Relaxed structures from a DFT study of interstitial H at the coincidence interface of Al3Sc(111) with Ti(0001)

They can include metastable forms and reference structures, such as a clean host or a free molecule. Learned potentials proposed many of the starting structures, and made any amorphous part.

A periodic cell (Al54HSc18Ti48), relaxed in r2SCAN with the first 24 atoms held:
121
Lattice="8.6688 5.0049 0 -8.6688 5.0049 0 -2.8896 1.6683 23.6332" pbc="T T T"
Ti -2.883 1.686 19.965
Ti -1.45 4.169 19.965
Ti -8.686 6.691 19.965
Ti -5.773 6.691 19.965
Ti -2.906 6.691 19.965
Ti 0.006 6.691 19.965
Ti 2.873 6.691 19.965
Ti -4.34 9.174 19.965
Ti 1.44 9.174 19.965
Ti -4.34 4.182 20.167
Ti 1.44 4.182 20.167
Ti -1.45 9.187 20.167
Al -2.848 3.321 22.355
Al -0.052 3.321 22.355
Al -10.119 5.904 22.355
Al -4.34 5.904 22.355
Al 1.44 5.904 22.355
Al -5.738 8.326 22.355
Al -2.941 8.326 22.355
Al 0.041 8.326 22.355
Al 2.838 8.326 22.355
Sc -7.229 5.851 22.47
Sc -1.45 5.851 22.47
Sc 4.329 5.851 22.47
Sc -1.45 2.513 1.145
Al 1.44 2.492 1.117
Al -8.657 5.026 1.118
Al -5.801 5.026 1.118
Al -2.878 5.026 1.119
Al -0.022 5.027 1.118
Al 2.902 5.026 1.119
Al 5.757 5.026 1.118
Sc -4.339 7.518 1.145
Al -1.449 7.497 1.117
Sc 1.44 7.518 1.145
Al 4.33 7.497 1.117
Al -1.45 0.849 3.507
Al -5.786 3.346 3.508
Al -2.891 3.346 3.508
Al -0.007 3.347 3.508
Al 2.889 3.346 3.508
Sc -7.228 5.85 3.482
Al -4.338 5.854 3.507
Sc -1.449 5.85 3.484
Al 1.441 5.854 3.508
Sc 4.33 5.85 3.483
Al -2.897 8.351 3.508
Al -0.001 8.351 3.508
Al -2.891 1.681 5.863
Al -0.008 1.683 5.859
Al -7.227 4.177 5.859
Sc -4.335 4.181 5.883
Al -1.447 4.18 5.864
Sc 1.441 4.185 5.883
Al 4.331 4.18 5.864
Al -5.778 6.688 5.859
Al -2.896 6.686 5.863
Al -0.001 6.686 5.863
Al 2.884 6.687 5.863
Sc -1.45 9.186 5.883
Sc -1.447 2.514 8.23
Al 1.442 2.546 8.231
Al -5.756 5.001 8.231
Sc -4.338 7.519 8.23
Sc 1.442 7.52 8.23
Al -0.028 10.007 8.23
Al -4.336 2.536 8.255
Al -2.908 5.006 8.254
Al 0.015 5.008 8.254
Al 2.87 5.008 8.253
Al 5.793 5.005 8.254
Al -1.449 7.541 8.254
Sc -7.225 5.851 10.47
Sc -1.447 5.851 10.538
Sc 4.333 5.851 10.537
Al -5.735 3.375 10.656
Al -2.945 3.378 10.656
Al 0.045 3.374 10.656
Al 2.84 3.374 10.656
Al -4.338 5.796 10.655
Al 1.442 5.79 10.655
Al 7.223 5.797 10.656
Al -2.839 8.383 10.655
Al -0.049 8.38 10.657
H -7.227 5.849 12.359
Ti -4.32 7.528 12.849
Ti -1.466 2.523 12.85
Ti 1.442 7.497 12.85
Ti -4.336 2.53 13.052
Ti -5.731 4.985 13.06
Ti -2.906 5.006 13.053
Ti 0.012 5.008 13.054
Ti 2.872 5.008 13.052
Ti -1.449 7.536 13.052
Ti -7.227 7.578 13.058
Ti -2.878 10.01 13.053
Ti -0.053 9.991 13.06
Ti -2.867 1.691 15.273
Ti -1.444 4.154 15.272
Ti -8.704 6.705 15.26
Ti -5.751 6.704 15.261
Ti -2.919 6.697 15.27
Ti 0.019 6.703 15.272
Ti 2.864 6.704 15.271
Ti 1.442 9.15 15.261
Ti -4.34 9.158 15.271
Ti -4.329 4.179 15.394
Ti 1.442 4.194 15.393
Ti -1.456 9.184 15.395
Ti -1.448 2.51 17.634
Ti -4.341 7.515 17.634
Ti 1.44 7.519 17.635
Ti -5.758 5 17.747
Ti 2.861 5.002 17.75
Ti -7.229 7.548 17.747
Ti -0.029 10.005 17.746
Ti -4.339 2.541 17.751
Ti -2.917 5 17.75
Ti 0.02 5.002 17.752
Ti -1.452 7.546 17.751
Ti -2.871 10.004 17.752

A periodic cell (Al54HSc18Ti48), relaxed in r2SCAN with the first 24 atoms held:
121
Lattice="8.6688 5.0049 0 -8.6688 5.0049 0 -2.8896 1.6683 23.6332" pbc="T T T"
Ti -2.883 1.686 19.965
Ti -1.45 4.169 19.965
Ti -8.686 6.691 19.965
Ti -5.773 6.691 19.965
Ti -2.906 6.691 19.965
Ti 0.006 6.691 19.965
Ti 2.873 6.691 19.965
Ti -4.34 9.174 19.965
Ti 1.44 9.174 19.965
Ti -4.34 4.182 20.167
Ti 1.44 4.182 20.167
Ti -1.45 9.187 20.167
Al -2.848 3.321 22.355
Al -0.052 3.321 22.355
Al -10.119 5.904 22.355
Al -4.34 5.904 22.355
Al 1.44 5.904 22.355
Al -5.738 8.326 22.355
Al -2.941 8.326 22.355
Al 0.041 8.326 22.355
Al 2.838 8.326 22.355
Sc -7.229 5.851 22.47
Sc -1.45 5.851 22.47
Sc 4.329 5.851 22.47
Sc -1.45 2.514 1.146
Al 1.44 2.492 1.119
Al -8.657 5.026 1.12
Al -5.801 5.027 1.119
Al -2.878 5.027 1.12
Al -0.022 5.027 1.119
Al 2.901 5.026 1.119
Al 5.757 5.027 1.119
Sc -4.339 7.519 1.146
Al -1.45 7.497 1.118
Sc 1.44 7.519 1.146
Al 4.33 7.497 1.118
Al -1.449 0.851 3.51
Al -5.786 3.348 3.509
Al -2.891 3.347 3.51
Al -0.007 3.348 3.51
Al 2.888 3.347 3.509
Sc -7.229 5.851 3.485
Al -4.339 5.855 3.509
Sc -1.449 5.851 3.485
Al 1.441 5.855 3.509
Sc 4.33 5.851 3.485
Al -2.896 8.353 3.509
Al -0.001 8.352 3.509
Al -2.89 1.684 5.864
Al -0.007 1.685 5.865
Al -7.227 4.181 5.862
Sc -4.339 4.185 5.886
Al -1.448 4.18 5.864
Sc 1.443 4.185 5.886
Al 4.332 4.181 5.862
Al -5.781 6.688 5.863
Al -2.896 6.688 5.862
Al 0 6.688 5.862
Al 2.884 6.689 5.863
Sc -1.448 9.189 5.887
Sc -1.447 2.519 8.235
Al -2.91 5.011 8.248
Al 0.016 5.01 8.249
Sc -4.338 7.522 8.226
Sc 1.443 7.522 8.225
Al -4.337 2.539 8.253
Al 1.442 2.539 8.253
Al -5.766 5.01 8.256
Al 2.872 5.01 8.256
Al 5.792 5.008 8.252
Al -1.447 7.544 8.251
Al -0.017 10.013 8.252
Sc -7.232 5.855 10.538
Sc -1.447 5.853 10.526
Sc 4.339 5.855 10.538
Al -2.952 3.385 10.648
Al 0.058 3.385 10.648
Al 7.222 5.768 10.636
Al -5.733 3.383 10.655
Al 2.838 3.382 10.656
Al -4.343 5.808 10.65
Al 1.449 5.808 10.651
Al -2.847 8.374 10.652
Al -0.047 8.374 10.652
Ti -1.448 2.456 12.782
Ti -4.348 7.53 12.839
Ti 1.453 7.53 12.839
Ti -4.332 2.536 13.043
Ti -5.775 5.017 13.048
Ti -2.967 5.046 13.021
Ti 0.074 5.046 13.022
Ti 2.881 5.017 13.048
Ti -7.231 7.541 13.043
Ti -1.447 7.534 13.04
Ti -2.871 10.014 13.041
Ti -0.023 10.015 13.04
H -1.447 4.148 13.467
Ti -2.868 1.687 15.275
Ti -1.447 4.159 15.324
Ti -8.698 6.693 15.273
Ti -5.758 6.707 15.262
Ti -2.924 6.703 15.268
Ti 0.028 6.702 15.27
Ti 2.861 6.708 15.26
Ti -4.333 9.167 15.271
Ti 1.439 9.167 15.271
Ti -4.344 4.193 15.394
Ti 1.449 4.193 15.394
Ti -1.447 9.185 15.383
Ti -1.449 2.499 17.633
Ti -4.343 7.52 17.63
Ti 1.443 7.519 17.63
Ti -4.336 2.544 17.745
Ti -5.762 5.002 17.747
Ti -2.92 5.002 17.744
Ti 0.023 5.001 17.745
Ti 2.864 5.002 17.745
Ti -7.233 7.549 17.745
Ti -1.45 7.541 17.742
Ti -2.87 10 17.748
Ti -0.028 10.001 17.746

A periodic cell (Al54HSc18Ti48), relaxed in r2SCAN with the first 24 atoms held:
121
Lattice="8.6688 5.0049 0 -8.6688 5.0049 0 -2.8896 1.6683 23.6332" pbc="T T T"
Ti -2.883 1.686 19.965
Ti -1.45 4.169 19.965
Ti -8.686 6.691 19.965
Ti -5.773 6.691 19.965
Ti -2.906 6.691 19.965
Ti 0.006 6.691 19.965
Ti 2.873 6.691 19.965
Ti -4.34 9.174 19.965
Ti 1.44 9.174 19.965
Ti -4.34 4.182 20.167
Ti 1.44 4.182 20.167
Ti -1.45 9.187 20.167
Al -2.848 3.321 22.355
Al -0.052 3.321 22.355
Al -10.119 5.904 22.355
Al -4.34 5.904 22.355
Al 1.44 5.904 22.355
Al -5.738 8.326 22.355
Al -2.941 8.326 22.355
Al 0.041 8.326 22.355
Al 2.838 8.326 22.355
Sc -7.229 5.851 22.47
Sc -1.45 5.851 22.47
Sc 4.329 5.851 22.47
Sc -1.449 2.514 1.147
Al 1.441 2.492 1.119
Al -8.656 5.026 1.12
Al -5.8 5.027 1.12
Al -2.877 5.026 1.121
Al -0.021 5.027 1.119
Al 2.902 5.026 1.121
Al 5.758 5.027 1.119
Sc -4.338 7.519 1.148
Al -1.448 7.497 1.119
Sc 1.441 7.519 1.147
Al 4.331 7.497 1.119
Al -1.447 0.851 3.511
Al -5.783 3.348 3.51
Al -2.889 3.347 3.511
Al -0.004 3.348 3.51
Al 2.891 3.348 3.513
Sc -7.226 5.852 3.488
Al -4.337 5.855 3.512
Sc -1.448 5.852 3.486
Al 1.442 5.855 3.511
Sc 4.332 5.85 3.486
Al -2.895 8.353 3.513
Al 0.001 8.352 3.511
Al -2.889 1.681 5.865
Al -0.002 1.683 5.866
Al -7.224 4.182 5.866
Sc -4.335 4.183 5.889
Al -1.445 4.18 5.862
Sc 1.443 4.185 5.889
Al 4.334 4.179 5.87
Al -5.776 6.689 5.871
Al -2.894 6.69 5.87
Al 0 6.688 5.865
Al 2.886 6.689 5.862
Sc -1.444 9.19 5.89
Sc -1.441 2.515 8.227
Al -2.894 5.006 8.245
Al 2.877 5.021 8.245
Sc 1.446 7.526 8.227
Al -4.33 2.54 8.255
Al 1.442 2.542 8.256
Al -8.681 5.011 8.256
Al -5.759 5.004 8.256
Al 0.021 5.011 8.255
Al 5.801 5.007 8.257
Sc -4.341 7.518 8.252
Al -1.444 7.548 8.258
Sc -7.196 5.868 10.542
Sc -1.434 5.854 10.536
Sc 4.341 5.86 10.536
Al 2.817 3.454 10.626
Al -4.28 5.738 10.624
Al -5.73 3.375 10.665
Al -2.918 3.361 10.653
Al 0.048 3.379 10.665
Al 1.441 5.822 10.652
Al 7.24 5.8 10.658
Al -2.832 8.387 10.656
Al -0.038 8.394 10.659
H -5.992 6.563 12.091
Ti -4.373 7.497 12.791
Ti -1.448 2.51 12.853
Ti 1.439 7.519 12.854
Ti -4.331 2.523 13.045
Ti -2.9 4.999 13.041
Ti 0.007 5.016 13.046
Ti 2.869 5.018 13.041
Ti -1.455 7.54 13.042
Ti -2.878 10.003 13.043
Ti -5.761 4.983 13.078
Ti -7.244 7.554 13.076
Ti -0.05 9.994 13.053
Ti -2.932 6.7 15.243
Ti -4.344 9.145 15.243
Ti -2.874 1.686 15.267
Ti -1.443 4.151 15.265
Ti -8.702 6.694 15.273
Ti -5.768 6.695 15.322
Ti 0.01 6.7 15.267
Ti 2.862 6.705 15.264
Ti 1.434 9.156 15.274
Ti -4.331 4.174 15.391
Ti 1.436 4.195 15.391
Ti -1.452 9.187 15.394
Ti -1.456 2.51 17.633
Ti -4.334 7.519 17.626
Ti 1.436 7.512 17.633
Ti -5.762 4.995 17.749
Ti -2.922 5.005 17.742
Ti 2.863 4.995 17.742
Ti -7.236 7.548 17.748
Ti -1.452 7.545 17.747
Ti -2.873 10.005 17.748
Ti -0.027 10.006 17.744
Ti -4.339 2.543 17.75
Ti 0.021 5 17.751

A periodic cell (Al54HSc18Ti48), relaxed in r2SCAN with the first 24 atoms held:
121
Lattice="8.6688 5.0049 0 -8.6688 5.0049 0 -2.8896 1.6683 23.6332" pbc="T T T"
Ti -2.883 1.686 19.965
Ti -1.45 4.169 19.965
Ti -8.686 6.691 19.965
Ti -5.773 6.691 19.965
Ti -2.906 6.691 19.965
Ti 0.006 6.691 19.965
Ti 2.873 6.691 19.965
Ti -4.34 9.174 19.965
Ti 1.44 9.174 19.965
Ti -4.34 4.182 20.167
Ti 1.44 4.182 20.167
Ti -1.45 9.187 20.167
Al -2.848 3.321 22.355
Al -0.052 3.321 22.355
Al -10.119 5.904 22.355
Al -4.34 5.904 22.355
Al 1.44 5.904 22.355
Al -5.738 8.326 22.355
Al -2.941 8.326 22.355
Al 0.041 8.326 22.355
Al 2.838 8.326 22.355
Sc -7.229 5.851 22.47
Sc -1.45 5.851 22.47
Sc 4.329 5.851 22.47
Sc -1.45 2.513 1.145
Al 1.44 2.491 1.118
Al -8.658 5.025 1.119
Al -5.801 5.026 1.119
Al -2.879 5.025 1.12
Al -0.023 5.026 1.119
Al 2.901 5.026 1.119
Al 5.757 5.026 1.119
Sc -4.34 7.518 1.146
Al -1.45 7.497 1.118
Sc 1.439 7.518 1.145
Al 4.329 7.497 1.118
Al -1.45 0.848 3.509
Al -5.787 3.346 3.509
Al -2.892 3.346 3.509
Al -0.007 3.346 3.51
Al 2.887 3.346 3.509
Sc -7.229 5.849 3.484
Sc -1.45 5.85 3.485
Al -4.34 5.853 3.509
Al 1.44 5.853 3.509
Sc 4.33 5.85 3.485
Al -2.897 8.351 3.509
Al -0.002 8.351 3.509
Al -2.892 1.68 5.863
Al -0.007 1.681 5.862
Al -7.228 4.18 5.863
Sc -4.338 4.182 5.888
Al -1.449 4.178 5.862
Sc 1.441 4.182 5.886
Al 4.331 4.179 5.862
Al -5.781 6.685 5.862
Al -2.895 6.685 5.863
Al -0.002 6.686 5.862
Al 2.883 6.687 5.862
Sc -1.449 9.187 5.888
Sc -1.453 2.511 8.221
Sc -4.334 7.516 8.221
Sc 1.441 7.524 8.221
Al -4.339 2.535 8.254
Al 1.441 2.533 8.252
Al -5.766 5.006 8.254
Al -2.908 5.006 8.254
Al 0.012 5.007 8.252
Al 2.871 5.007 8.251
Al 5.791 5.005 8.254
Al -1.448 7.539 8.254
Al -0.02 10.012 8.253
Sc -1.444 5.848 10.542
Sc 4.328 5.848 10.542
Sc -7.227 5.854 10.542
Al 0.023 3.362 10.635
Al 2.86 3.362 10.635
Al 1.441 5.82 10.633
Al -5.737 3.376 10.653
Al -2.941 3.371 10.653
Al -4.335 5.796 10.653
Al 7.217 5.796 10.653
Al -2.845 8.376 10.653
Al -0.049 8.381 10.654
H 1.441 4.181 12.382
Ti -1.456 2.507 12.847
Ti -4.332 7.512 12.847
Ti 1.441 7.524 12.847
Ti -4.335 2.529 13.044
Ti -5.77 5.003 13.045
Ti -2.909 5.009 13.044
Ti -1.451 7.535 13.044
Ti -2.878 10.014 13.044
Ti -0.016 10.009 13.045
Ti -0.018 5.023 13.061
Ti 2.901 5.023 13.06
Ti -7.228 7.5 13.059
Ti -2.877 1.689 15.265
Ti -1.451 4.152 15.273
Ti -8.699 6.698 15.272
Ti -5.758 6.697 15.273
Ti -2.911 6.695 15.263
Ti 0.019 6.701 15.273
Ti 2.862 6.702 15.272
Ti -4.335 9.157 15.273
Ti 1.441 9.166 15.265
Ti -4.338 4.183 15.382
Ti -1.448 9.188 15.381
Ti 1.441 4.183 15.453
Ti -1.449 2.512 17.631
Ti -4.341 7.517 17.632
Ti 1.439 7.514 17.632
Ti -4.339 2.544 17.746
Ti -5.758 4.998 17.747
Ti -2.921 5 17.745
Ti 2.863 5.002 17.749
Ti -1.451 7.549 17.746
Ti -2.868 10.005 17.747
Ti -0.03 10.003 17.746
Ti 0.017 5.001 17.75
Ti -7.23 7.544 17.75

A periodic cell (Al54HSc18Ti48), relaxed in r2SCAN with the first 24 atoms held:
121
Lattice="8.6688 5.0049 0 -8.6688 5.0049 0 -2.8896 1.6683 23.6332" pbc="T T T"
Ti -2.883 1.686 19.965
Ti -1.45 4.169 19.965
Ti -8.686 6.691 19.965
Ti -5.773 6.691 19.965
Ti -2.906 6.691 19.965
Ti 0.006 6.691 19.965
Ti 2.873 6.691 19.965
Ti -4.34 9.174 19.965
Ti 1.44 9.174 19.965
Ti -4.34 4.182 20.167
Ti 1.44 4.182 20.167
Ti -1.45 9.187 20.167
Al -2.848 3.321 22.355
Al -0.052 3.321 22.355
Al -10.119 5.904 22.355
Al -4.34 5.904 22.355
Al 1.44 5.904 22.355
Al -5.738 8.326 22.355
Al -2.941 8.326 22.355
Al 0.041 8.326 22.355
Al 2.838 8.326 22.355
Sc -7.229 5.851 22.47
Sc -1.45 5.851 22.47
Sc 4.329 5.851 22.47
Sc -1.448 2.512 1.145
Al 1.442 2.491 1.117
Al -8.655 5.024 1.119
Al -5.8 5.025 1.118
Al -2.876 5.025 1.119
Al -0.02 5.025 1.118
Al 2.903 5.024 1.119
Al 5.759 5.025 1.118
Sc -4.338 7.517 1.145
Al -1.448 7.496 1.117
Sc 1.442 7.517 1.145
Al 4.331 7.495 1.117
Al -1.446 0.846 3.507
Al -5.783 3.344 3.508
Al -2.888 3.344 3.506
Al -0.003 3.344 3.507
Al 2.892 3.343 3.509
Sc -7.225 5.848 3.484
Sc -1.446 5.849 3.483
Sc 4.333 5.847 3.483
Al -4.336 5.852 3.508
Al 1.443 5.851 3.508
Al -2.893 8.35 3.508
Al 0.002 8.349 3.509
Al -2.886 1.677 5.857
Al -0.001 1.678 5.858
Al -7.223 4.176 5.864
Sc -4.334 4.18 5.881
Al -1.443 4.177 5.857
Sc 1.446 4.178 5.886
Al 4.336 4.176 5.863
Al -5.775 6.683 5.864
Al -2.892 6.686 5.86
Al 0.004 6.684 5.863
Al 2.885 6.683 5.86
Sc -1.443 9.186 5.886
Al -4.335 2.518 8.231
Sc -1.439 2.509 8.213
Al -2.893 5.013 8.23
Sc -4.33 7.515 8.231
Sc 1.449 7.515 8.231
Al 1.449 2.531 8.255
Al -5.755 5 8.258
Al 0.022 5.003 8.251
Al 2.873 5 8.251
Al 5.8 5.001 8.251
Al -1.441 7.542 8.252
Al -0.012 10.008 8.254
Sc -7.221 5.848 10.54
Sc 4.332 5.841 10.53
Sc -1.439 5.856 10.53
Al -2.937 3.372 10.566
Al -5.724 3.371 10.658
Al 0.05 3.377 10.656
Al 2.844 3.373 10.658
Al -4.329 5.789 10.658
Al 1.448 5.796 10.655
Al 7.222 5.79 10.655
Al -2.841 8.375 10.657
Al -0.046 8.377 10.658
H -2.932 3.372 12.383
Ti -1.414 2.493 12.845
Ti -4.331 7.516 12.854
Ti 1.445 7.512 12.853
Ti 0.014 5.009 13.044
Ti 4.294 7.503 13.049
Ti -2.878 10.01 13.045
Ti -8.678 5.012 13.05
Ti -5.768 5.007 13.051
Ti 2.865 5.009 13.053
Ti -2.896 5.057 13.051
Ti -7.226 7.527 13.05
Ti -1.452 7.541 13.053
Ti -2.881 1.689 15.285
Ti -1.447 4.166 15.284
Ti -8.699 6.702 15.266
Ti -5.761 6.7 15.272
Ti -2.921 6.713 15.287
Ti 0.014 6.7 15.271
Ti 2.849 6.697 15.287
Ti -4.341 9.164 15.27
Ti 1.441 9.16 15.271
Ti -4.344 4.189 15.39
Ti 1.436 4.183 15.384
Ti -1.449 9.195 15.383
Ti -1.452 2.513 17.633
Ti -4.344 7.519 17.64
Ti 1.436 7.519 17.64
Ti -4.339 2.543 17.745
Ti -5.759 5 17.748
Ti -2.919 5 17.744
Ti 0.019 5.002 17.747
Ti 2.86 4.999 17.747
Ti -7.23 7.548 17.75
Ti -1.45 7.549 17.748
Ti -2.871 10.005 17.747
Ti -0.031 10.006 17.749

A periodic cell (Al54HSc18Ti48), relaxed in r2SCAN with the first 24 atoms held:
121
Lattice="8.6688 5.0049 0 -8.6688 5.0049 0 -2.8896 1.6683 23.6332" pbc="T T T"
Ti -2.883 1.686 19.965
Ti -1.45 4.169 19.965
Ti -8.686 6.691 19.965
Ti -5.773 6.691 19.965
Ti -2.906 6.691 19.965
Ti 0.006 6.691 19.965
Ti 2.873 6.691 19.965
Ti -4.34 9.174 19.965
Ti 1.44 9.174 19.965
Ti -4.34 4.182 20.167
Ti 1.44 4.182 20.167
Ti -1.45 9.187 20.167
Al -2.848 3.321 22.355
Al -0.052 3.321 22.355
Al -10.119 5.904 22.355
Al -4.34 5.904 22.355
Al 1.44 5.904 22.355
Al -5.738 8.326 22.355
Al -2.941 8.326 22.355
Al 0.041 8.326 22.355
Al 2.838 8.326 22.355
Sc -7.229 5.851 22.47
Sc -1.45 5.851 22.47
Sc 4.329 5.851 22.47
Sc -1.449 2.512 1.146
Al 1.44 2.491 1.118
Al -8.657 5.024 1.119
Al -5.801 5.025 1.118
Al -2.877 5.025 1.119
Al -0.022 5.025 1.118
Al 2.901 5.025 1.119
Al 5.757 5.025 1.118
Sc -4.34 7.517 1.146
Al -1.45 7.495 1.117
Sc 1.44 7.516 1.148
Al 4.33 7.495 1.117
Al -1.449 0.846 3.508
Al -5.785 3.344 3.51
Al -2.889 3.343 3.51
Al -0.007 3.343 3.51
Al 2.889 3.343 3.51
Sc -7.228 5.846 3.483
Sc -1.449 5.848 3.485
Sc 4.33 5.848 3.485
Al -4.338 5.851 3.508
Al 1.441 5.851 3.511
Al -2.898 8.348 3.51
Al -0.002 8.349 3.51
Al -2.89 1.677 5.865
Al -0.007 1.677 5.859
Sc -4.333 4.177 5.884
Al -1.447 4.176 5.866
Sc 1.442 4.182 5.885
Al 4.331 4.176 5.866
Al -5.778 6.681 5.858
Al -2.896 6.683 5.865
Al -0.003 6.682 5.867
Al 2.886 6.682 5.867
Sc -1.452 9.182 5.885
Al 1.442 9.176 5.864
Sc -1.44 2.506 8.235
Al 1.442 2.521 8.209
Al -5.759 4.992 8.24
Sc -4.345 7.512 8.235
Sc 1.442 7.505 8.239
Al -0.025 9.997 8.239
Al -4.337 2.532 8.253
Al -2.908 5.003 8.256
Al 0.013 5.004 8.254
Al 2.871 5.004 8.253
Al 5.793 5.002 8.257
Al -1.448 7.537 8.253
Sc -7.226 5.842 10.498
Sc -1.452 5.869 10.543
Sc 4.337 5.869 10.543
Al -5.737 3.379 10.658
Al -2.958 3.384 10.667
Al -0.085 3.392 10.659
Al 2.969 3.392 10.659
Al -4.336 5.802 10.666
Al 1.442 5.764 10.677
Al 7.219 5.801 10.667
Al -2.827 8.388 10.667
Al -0.048 8.384 10.659
H 1.442 2.592 11.168
Ti 1.441 7.518 12.843
Ti -1.482 2.515 12.885
Ti -4.305 7.52 12.886
Ti -5.774 5.009 13.049
Ti -7.227 7.564 13.02
Ti -0.011 10.015 13.049
Ti -4.347 2.531 13.055
Ti -2.901 5.013 13.051
Ti 0.007 5.007 13.061
Ti 2.876 5.008 13.06
Ti -1.437 7.536 13.055
Ti -2.884 10.018 13.052
Ti -2.878 1.69 15.283
Ti -1.454 4.159 15.281
Ti -8.692 6.705 15.265
Ti -5.765 6.704 15.267
Ti -2.909 6.696 15.281
Ti 0.024 6.705 15.274
Ti 2.857 6.706 15.272
Ti -4.331 9.164 15.281
Ti 1.442 9.156 15.269
Ti -4.336 4.192 15.377
Ti 1.442 4.183 15.386
Ti -1.449 9.197 15.377
Ti -1.447 2.511 17.64
Ti -4.342 7.516 17.64
Ti 1.44 7.517 17.64
Ti -4.341 2.545 17.747
Ti -5.758 5.002 17.746
Ti -2.919 5 17.748
Ti 0.019 5.002 17.749
Ti 2.862 5.003 17.747
Ti -7.229 7.546 17.742
Ti -1.449 7.55 17.747
Ti -2.869 10.004 17.75
Ti -0.029 10.008 17.744

A slab (Al54HSc18Ti48, net moment 12.1 μB), relaxed in r2SCAN with the first 24 atoms held:
121
Lattice="8.6688 5.0049 0 -8.6688 5.0049 0 0 0 34.34" pbc="T T F"
Ti -2.883 1.686 13.433
Ti -0.016 1.686 13.433
Ti 2.897 1.686 13.433
Ti -1.449 4.169 13.433
Ti 4.33 4.169 13.433
Ti -2.906 6.691 13.433
Ti 0.007 6.691 13.433
Ti 2.873 6.691 13.433
Ti 1.44 9.174 13.433
Ti -4.339 4.182 13.634
Ti 1.44 4.182 13.634
Ti 7.22 4.182 13.634
Al -1.449 0.899 15.823
Al -2.848 3.321 15.823
Al -0.051 3.321 15.823
Al 2.932 3.321 15.823
Al 5.728 3.321 15.823
Al -4.339 5.904 15.823
Al 1.44 5.904 15.823
Al 0.042 8.326 15.823
Al 2.839 8.326 15.823
Sc 1.44 0.845 15.938
Sc -1.449 5.85 15.938
Sc 4.33 5.85 15.938
H -7.23 4.186 5.399
Ti -4.324 2.502 6.535
Ti -1.449 2.492 6.492
Ti 1.439 2.527 6.53
Ti -5.824 4.98 6.512
Ti -2.911 5.009 6.52
Ti 0.007 5.011 6.52
Ti 2.87 5.011 6.52
Ti 5.788 5.009 6.521
Ti -4.342 7.497 6.492
Ti -1.466 7.508 6.535
Ti 1.439 7.558 6.484
Ti 0.033 9.984 6.511
Ti -2.887 1.671 8.732
Ti -0.008 1.67 8.72
Ti 2.887 1.671 8.721
Ti -1.451 4.172 8.709
Ti 4.328 4.171 8.709
Ti -2.903 6.675 8.732
Ti 0.001 6.678 8.721
Ti 2.878 6.678 8.72
Ti -4.342 4.18 8.769
Ti 1.439 4.182 8.775
Ti 7.22 4.18 8.769
Ti 1.439 9.178 8.779
Ti -1.447 2.513 11.127
Ti 4.327 2.513 11.127
Ti 1.44 7.502 11.13
Ti -4.346 2.549 11.217
Ti 1.441 2.538 11.214
Ti -5.745 5 11.216
Ti -2.923 4.989 11.215
Ti 0.022 4.994 11.213
Ti 2.858 4.994 11.213
Ti 5.804 4.989 11.215
Ti 8.625 5 11.215
Ti -1.442 7.554 11.217
Al -2.879 1.693 18.222
Al -0.022 1.692 18.224
Al 2.9 1.693 18.222
Sc -4.341 4.185 18.25
Al -1.451 4.163 18.221
Sc 1.439 4.185 18.25
Al 4.328 4.163 18.221
Sc 7.218 4.185 18.25
Al -2.912 6.697 18.223
Al 0.011 6.698 18.222
Al 2.867 6.697 18.224
Al 1.438 9.168 18.221
Al -0.012 0.016 20.619
Al -4.343 2.525 20.618
Sc -1.453 2.521 20.588
Al 1.436 2.525 20.618
Sc 4.326 2.521 20.588
Al -5.786 5.022 20.619
Al -2.902 5.021 20.619
Al -0.006 5.022 20.619
Al 2.878 5.021 20.619
Al 5.773 5.022 20.619
Al -1.453 7.53 20.618
Sc 1.436 7.526 20.588
Al -1.456 0.856 22.98
Sc 1.433 0.858 22.981
Al -5.79 3.359 22.978
Al -2.9 3.359 22.979
Al -0.011 3.359 22.978
Al 2.879 3.359 22.979
Al 5.768 3.359 22.978
Al -4.346 5.861 22.98
Sc -1.456 5.863 22.981
Al 1.434 5.861 22.98
Sc 4.323 5.863 22.981
Al -0.01 8.364 22.979
Sc -4.349 4.198 25.322
Sc 1.43 4.198 25.322
Sc 7.209 4.198 25.322
Al 0.01 1.681 25.378
Al 2.851 1.68 25.378
Al -7.238 4.228 25.375
Al -1.459 4.228 25.375
Al 4.32 4.228 25.375
Al -2.88 6.686 25.378
Al -0.039 6.685 25.378
Al 2.9 6.686 25.378
Al 5.74 6.685 25.378
Sc -1.461 2.536 27.662
Sc 4.318 2.536 27.661
Sc 1.428 7.541 27.662
Al 0.011 0.048 27.834
Al 1.429 2.504 27.835
Al -5.823 5.053 27.829
Al -2.878 5.053 27.834
Al -0.044 5.053 27.829
Al 2.901 5.053 27.834
Al 5.735 5.053 27.829
Al -1.461 7.509 27.835
Al 4.318 7.509 27.835
